Relaxed point defects in Zn2Ti3O8 (P4332)

Each is one defect in a periodic cell, named by the atoms that it adds and removes. Nearby atoms may have rearranged, and its site needn't be the most stable one. Unless it was free, the lattice is the bulk crystal's, which may come from another functional.

Zn in place of one Ti atom (O128Ti47Zn33, charge -2), relaxed in r2SCAN:
208
Lattice="8.3754 -8.3754 -8.3754 8.3754 8.3754 -8.3754 8.3754 -8.3754 8.3754" pbc="T T T"
O 15.576 -0.925 -13.484
Zn 12.632 0.068 -12.615
O 19.776 -3.275 -11.663
O 15.833 0.885 -11.675
O 13.46 3.008 -11.666
Ti 15.727 -1.159 -11.642
O 17.645 -0.954 -11.467
O 17.938 -5.369 -11.378
Ti 11.624 -5.226 -11.415
Ti 19.99 -5.233 -11.418
O 15.8 -3.02 -11.382
O 13.738 -0.936 -11.376
Ti 11.622 3.139 -11.421
Zn 14.721 2.019 -10.538
Zn 10.418 -2.144 -10.415
Zn 18.777 -2.136 -10.429
Zn 10.423 6.233 -10.416
O 17.682 -7.186 -9.561
O 11.377 -5.121 -9.561
O 19.757 -5.117 -9.568
O 15.561 -1.203 -9.568
O 11.382 3.262 -9.57
O 15.843 -5.096 -9.536
Ti 13.511 -1.053 -9.539
Ti 15.596 -3.242 -9.431
O 13.719 -7.455 -9.282
O 22.097 -7.458 -9.284
Ti 9.425 -5.334 -9.318
Ti 17.795 -5.34 -9.323
O 17.657 -3.279 -9.285
O 13.748 -3.015 -9.303
O 11.661 -1.165 -9.285
O 13.719 0.899 -9.283
Ti 9.422 3.044 -9.326
O 9.286 5.097 -9.287
Zn 16.694 -0.053 -8.433
Zn 12.505 -4.14 -8.314
O 13.467 -9.275 -7.466
O 21.853 -9.273 -7.475
O 9.538 -5.096 -7.472
O 17.916 -5.1 -7.475
O 7.472 -3.018 -7.468
O 15.846 -3.026 -7.463
O 13.471 -0.91 -7.467
O 9.54 3.275 -7.477
O 7.476 5.351 -7.466
Ti 13.61 -7.216 -7.442
Ti 21.986 -7.23 -7.426
O 9.565 -1.178 -7.448
O 17.938 -1.19 -7.43
Ti 13.611 1.144 -7.438
Ti 11.423 -9.311 -7.341
Ti 19.75 -9.319 -7.32
Ti 11.417 -0.953 -7.322
O 11.648 -7.466 -7.218
O 20.033 -7.463 -7.213
O 15.572 -7.44 -7.191
O 23.937 -7.444 -7.194
O 13.502 -5.376 -7.202
O 21.874 -5.372 -7.199
Ti 9.325 -3.139 -7.219
Ti 17.692 -3.142 -7.228
O 11.371 -2.999 -7.198
O 19.753 -3.005 -7.191
O 7.191 0.931 -7.183
O 11.653 0.901 -7.213
O 15.564 0.919 -7.181
O 13.482 2.992 -7.188
Ti 9.327 5.239 -7.231
O 11.379 5.37 -7.194
Zn 14.603 -10.409 -6.34
Zn 14.604 -2.04 -6.335
Zn 10.519 -6.229 -6.209
Zn 18.897 -6.236 -6.233
Zn 10.524 2.146 -6.233
O 11.642 -9.569 -5.377
O 20.019 -9.548 -5.356
O 13.753 -7.191 -5.382
O 22.117 -7.182 -5.384
O 9.552 -3.25 -5.381
O 17.932 -3.26 -5.379
O 11.638 -1.195 -5.376
O 5.373 1.186 -5.372
O 13.749 1.184 -5.37
O 9.559 5.11 -5.383
Ti 7.471 -7.336 -5.338
Ti 15.797 -7.317 -5.346
O 13.481 -3.275 -5.346
Ti 7.427 1.041 -5.328
Ti 5.35 -5.148 -5.243
Ti 13.695 -5.13 -5.212
Ti 5.333 3.257 -5.228
Ti 11.519 -11.411 -5.139
Ti 19.869 -11.39 -5.122
O 15.578 -9.28 -5.088
O 9.277 -7.255 -5.149
O 17.652 -7.206 -5.095
O 7.19 -5.371 -5.126
O 15.564 -5.371 -5.128
O 11.668 -5.079 -5.13
O 20.024 -5.094 -5.1
Ti 11.516 -3.059 -5.115
O 7.207 -0.905 -5.087
O 15.587 -0.91 -5.088
O 9.28 1.166 -5.104
O 7.184 3.004 -5.117
O 11.655 3.278 -5.097
Zn 12.616 -8.316 -4.248
Zn 12.612 0.045 -4.24
Zn 4.241 0.053 -4.242
Zn 8.444 -4.26 -4.117
Zn 16.797 -4.241 -4.139
Zn 8.426 4.133 -4.138
O 19.795 -11.651 -3.261
O 15.841 -7.463 -3.276
O 11.39 -7.219 -3.251
O 19.744 -7.191 -3.257
O 13.466 -5.359 -3.307
O 11.385 -3.265 -3.285
O 19.776 -3.275 -3.287
O 7.473 0.917 -3.283
O 11.372 1.187 -3.263
O 5.096 3.021 -3.266
O 13.465 3.026 -3.276
Ti 15.7 -9.518 -3.246
Ti 7.329 -1.167 -3.223
Ti 15.698 -1.145 -3.236
Ti 9.534 -7.428 -3.053
Ti 17.893 -7.426 -3.145
O 9.585 -5.42 -3.096
Ti 9.519 0.937 -3.143
O 15.819 -11.369 -3.006
O 13.745 -9.306 -2.995
O 17.66 -9.274 -3.016
O 17.934 -5.37 -3.003
Ti 11.571 -5.258 -2.982
O 7.459 -2.997 -3.017
O 15.82 -2.995 -3.006
O 5.364 -0.935 -3.006
O 9.293 -0.9 -3.032
O 13.747 -0.926 -2.992
Zn 14.688 -6.32 -2.155
Zn 6.339 2.032 -2.142
Zn 10.401 -2.165 -2.022
O 17.679 -15.558 -1.181
O 15.838 -13.464 -1.165
O 15.564 -9.56 -1.184
O 9.324 -7.324 -1.232
O 17.68 -7.181 -1.181
O 7.329 -5.08 -1.156
O 11.516 -5.126 -1.202
O 15.838 -5.087 -1.168
O 7.177 -1.151 -1.203
O 15.572 -1.182 -1.188
Ti 5.15 -1.07 -1.151
Ti 13.507 -9.419 -1.146
Ti 13.495 -1.039 -1.134
Ti 15.605 -11.615 -1.049
Ti 7.275 -3.3 -1.024
Ti 15.598 -3.236 -1.045
O 17.657 -11.654 -0.913
O 13.755 -11.381 -0.932
O 11.658 -9.553 -0.909
O 13.737 -7.469 -0.898
Zn 9.424 -5.382 -0.899
O 9.259 -3.186 -0.862
O 5.378 -2.975 -0.922
O 13.76 -2.991 -0.914
O 3.281 -1.154 -0.911
O 11.654 -1.156 -0.91
Zn 16.695 -8.425 -0.052
Zn 8.326 -0.073 -0.052
Zn 4.157 -4.126 0.038
Zn 16.698 -0.049 -0.046
Zn 12.511 -12.51 0.051
Zn 12.499 -4.118 0.076
O 13.471 -9.287 0.91
O 7.455 -3.031 0.938
O 1.193 -1.187 0.925
Ti 11.41 -9.321 1.046
Ti 13.609 -7.219 0.95
O 9.521 -5.049 1.042
O 9.568 -1.133 0.973
Ti 9.311 -3.228 1.147
O 11.656 -7.476 1.175
O 13.501 -5.374 1.195
O 11.387 -2.982 1.21
Zn 14.608 -10.417 2.049
Zn 14.589 -2.042 2.027
Zn 10.526 -6.224 2.146
O 13.472 -11.665 3.02
O 11.633 -9.569 3.004
Ti 7.435 -7.328 3.04
O 5.1 -3.286 3.024
O 13.481 -3.281 3.031
O 9.575 -3.19 3.049
Ti 5.337 -5.135 3.138
Ti 11.521 -11.421 3.239
O 9.282 -7.227 3.283
O 7.186 -5.372 3.272
O 11.659 -5.089 3.297
Zn 8.443 -4.228 4.23
O 7.467 -7.466 5.099
O 11.374 -7.194 5.12
Ti 9.528 -7.429 5.235
O 9.287 -9.278 5.354
O 9.563 -5.372 5.373
Zn 6.333 -6.332 6.229

One Zn vacancy (O128Ti48Zn31, charge -2), relaxed in r2SCAN:
207
Lattice="8.3754 -8.3754 -8.3754 8.3754 8.3754 -8.3754 8.3754 -8.3754 8.3754" pbc="T T T"
O 13.734 1.188 -13.729
O 15.583 -0.907 -13.474
O 19.785 -3.283 -11.66
Ti 15.702 -1.129 -11.629
O 15.844 0.902 -11.64
O 13.457 3.029 -11.64
O 17.937 -5.373 -11.376
Ti 11.603 -5.236 -11.417
Ti 20.008 -5.233 -11.418
O 15.824 -2.989 -11.382
O 13.744 -0.931 -11.371
Ti 11.61 3.147 -11.4
Zn 14.708 2.039 -10.53
Zn 18.799 -2.147 -10.426
O 17.678 -7.183 -9.557
O 11.392 -5.11 -9.575
O 19.754 -5.114 -9.567
O 15.566 -1.184 -9.561
O 11.375 3.261 -9.561
O 15.84 -5.087 -9.544
Ti 13.509 -1.043 -9.521
Ti 15.605 -3.234 -9.43
O 13.726 -7.462 -9.279
Ti 9.417 -5.403 -9.324
Ti 17.801 -5.333 -9.324
O 17.663 -3.277 -9.287
O 13.756 -3.006 -9.305
O 11.66 -1.164 -9.29
O 13.729 0.91 -9.277
Ti 9.393 3.055 -9.295
O 9.279 5.101 -9.266
Zn 16.698 -0.05 -8.428
Zn 12.51 -4.139 -8.324
Zn 12.511 4.234 -8.324
O 21.851 -9.266 -7.472
O 9.551 -5.086 -7.472
O 17.916 -5.098 -7.473
O 7.472 -3.025 -7.462
O 15.85 -3.02 -7.467
O 13.472 -0.912 -7.468
O 9.538 3.265 -7.47
Ti 19.806 -9.295 -7.358
Ti 13.596 -7.244 -7.426
Ti 22.047 -7.228 -7.445
O 9.568 -1.178 -7.445
Ti 13.623 1.149 -7.421
Ti 11.348 -9.324 -7.334
Ti 11.413 -0.942 -7.329
O 9.578 7.146 -7.342
O 11.665 -7.472 -7.2
O 20.016 -7.47 -7.212
O 15.573 -7.445 -7.183
O 23.897 -7.342 -7.173
O 13.495 -5.383 -7.194
O 21.852 -5.369 -7.18
Ti 9.325 -3.154 -7.244
Ti 17.699 -3.141 -7.227
O 11.381 -3 -7.194
O 7.194 0.927 -7.183
O 11.655 0.903 -7.206
O 15.568 0.925 -7.184
O 13.504 2.997 -7.195
Ti 9.306 5.297 -7.229
Zn 14.609 -2.039 -6.324
Zn 10.505 -6.246 -6.246
Zn 18.908 -6.231 -6.228
Zn 10.523 2.157 -6.231
O 11.641 -9.574 -5.359
O 20.012 -9.561 -5.376
Ti 7.426 -7.334 -5.403
O 13.751 -7.194 -5.37
O 9.557 -3.256 -5.383
O 13.469 -3.289 -5.358
O 17.933 -3.262 -5.383
O 11.625 -1.193 -5.373
O 5.375 1.186 -5.373
O 13.749 1.188 -5.379
O 9.571 5.101 -5.37
Ti 15.808 -7.329 -5.338
Ti 7.427 1.051 -5.333
Ti 5.335 -5.148 -5.236
Ti 13.707 -5.138 -5.243
Ti 5.332 3.257 -5.233
Ti 11.515 -11.416 -5.148
Ti 19.897 -11.4 -5.141
O 15.587 -9.29 -5.091
O 9.279 -7.2 -5.086
O 17.654 -7.206 -5.096
O 7.176 -5.359 -5.111
O 15.558 -5.373 -5.126
O 11.649 -5.102 -5.102
O 20.02 -5.088 -5.085
Ti 11.508 -3.044 -5.137
O 7.207 -0.911 -5.087
O 15.574 -0.911 -5.084
O 9.278 1.165 -5.099
O 7.184 3.004 -5.115
O 11.666 3.269 -5.089
Zn 12.613 0.06 -4.256
Zn 12.611 -8.324 -4.241
Zn 20.984 -8.324 -4.241
Zn 4.238 0.054 -4.237
Zn 16.811 -4.256 -4.138
Zn 8.427 -4.241 -4.14
Zn 8.429 4.139 -4.138
O 19.78 -11.64 -3.294
O 15.839 -7.468 -3.279
O 11.368 -7.194 -3.256
O 13.462 -5.358 -3.282
O 11.393 -3.282 -3.289
O 19.762 -3.266 -3.273
O 7.464 0.912 -3.277
O 11.368 1.182 -3.262
O 5.091 3.035 -3.283
O 13.478 3.011 -3.266
Ti 15.707 -9.521 -3.242
Ti 9.507 -7.426 -3.155
O 19.748 -7.195 -3.247
Ti 15.716 -1.173 -3.2
Ti 7.321 -1.146 -3.235
Ti 17.9 -7.421 -3.128
O 17.667 -0.927 -3.068
Ti 9.524 0.948 -3.142
O 17.939 -13.729 -3.017
O 15.82 -11.371 -3.007
O 9.289 -9.279 -3.026
O 13.745 -9.305 -2.994
O 17.66 -9.277 -3.022
O 9.557 -5.37 -3
O 17.939 -5.379 -3.002
Ti 11.613 -5.243 -3.044
O 7.446 -2.994 -3.006
O 15.827 -3.024 -3.03
O 5.369 -0.926 -2.989
O 9.284 -0.901 -3.02
O 13.721 -0.924 -3.024
Zn 14.712 -6.324 -2.142
Zn 6.325 2.048 -2.147
Zn 14.732 2.008 -2.129
Zn 18.79 -10.53 -2.043
Zn 10.427 -2.142 -2.039
Zn 18.759 -2.13 -2.019
O 15.5 -1.251 -1.251
O 15.844 -13.474 -1.168
O 15.567 -9.56 -1.185
O 9.306 -7.183 -1.178
O 17.676 -7.184 -1.183
O 7.461 -5.091 -1.164
O 11.378 -5.126 -1.193
O 15.84 -5.085 -1.177
O 7.19 -1.185 -1.184
Ti 13.551 -1.035 -1.174
Ti 13.516 -9.43 -1.146
Ti 5.122 -1.049 -1.13
Ti 15.622 -11.629 -1.049
Ti 7.229 -3.242 -1.044
Ti 15.577 -3.2 -1.035
O 17.653 -11.64 -0.907
O 13.762 -11.382 -0.926
O 11.664 -9.544 -0.911
O 13.731 -7.466 -0.901
Ti 9.422 -5.338 -0.943
O 9.283 -3.279 -0.912
O 5.38 -3.007 -0.931
O 13.727 -3.03 -0.925
O 3.277 -1.168 -0.907
O 11.666 -1.177 -0.911
O 13.683 0.916 -0.927
Zn 16.701 -8.428 -0.053
Zn 8.323 -0.053 -0.05
Zn 12.514 -12.513 0.054
Zn 12.495 -4.138 0.06
O 9.568 -9.557 0.927
O 13.474 -9.287 0.912
Ti 13.609 -7.227 0.948
O 9.545 -5.095 0.903
O 15.824 -3.068 0.916
O 7.474 -3.022 0.909
O 9.567 -1.183 0.925
O 5.111 -0.906 0.902
Ti 11.418 -9.324 1.05
Ti 9.33 -3.128 1.149
O 11.378 -11.375 1.186
O 11.652 -7.473 1.165
O 13.489 -5.383 1.182
O 3.022 -3.016 1.188
O 11.372 -3.002 1.188
Zn 14.604 -10.426 2.048
Zn 6.221 -2.043 2.039
Zn 14.621 -2.019 2.008
Zn 10.52 -6.228 2.157
O 13.468 -11.66 3.034
O 11.637 -9.567 3.003
O 5.111 -3.293 3.029
O 13.485 -3.273 3.011
O 9.556 -3.247 2.997
Ti 7.456 -7.358 3.055
Ti 5.351 -5.141 3.147
Ti 11.518 -11.418 3.257
O 9.281 -7.212 3.265
O 7.19 -5.376 3.261
O 11.662 -5.085 3.269
Zn 8.427 -4.24 4.233
O 7.485 -7.472 5.101
O 11.382 -7.18 5.101
Ti 9.523 -7.444 5.296
O 9.41 -7.173 7.146
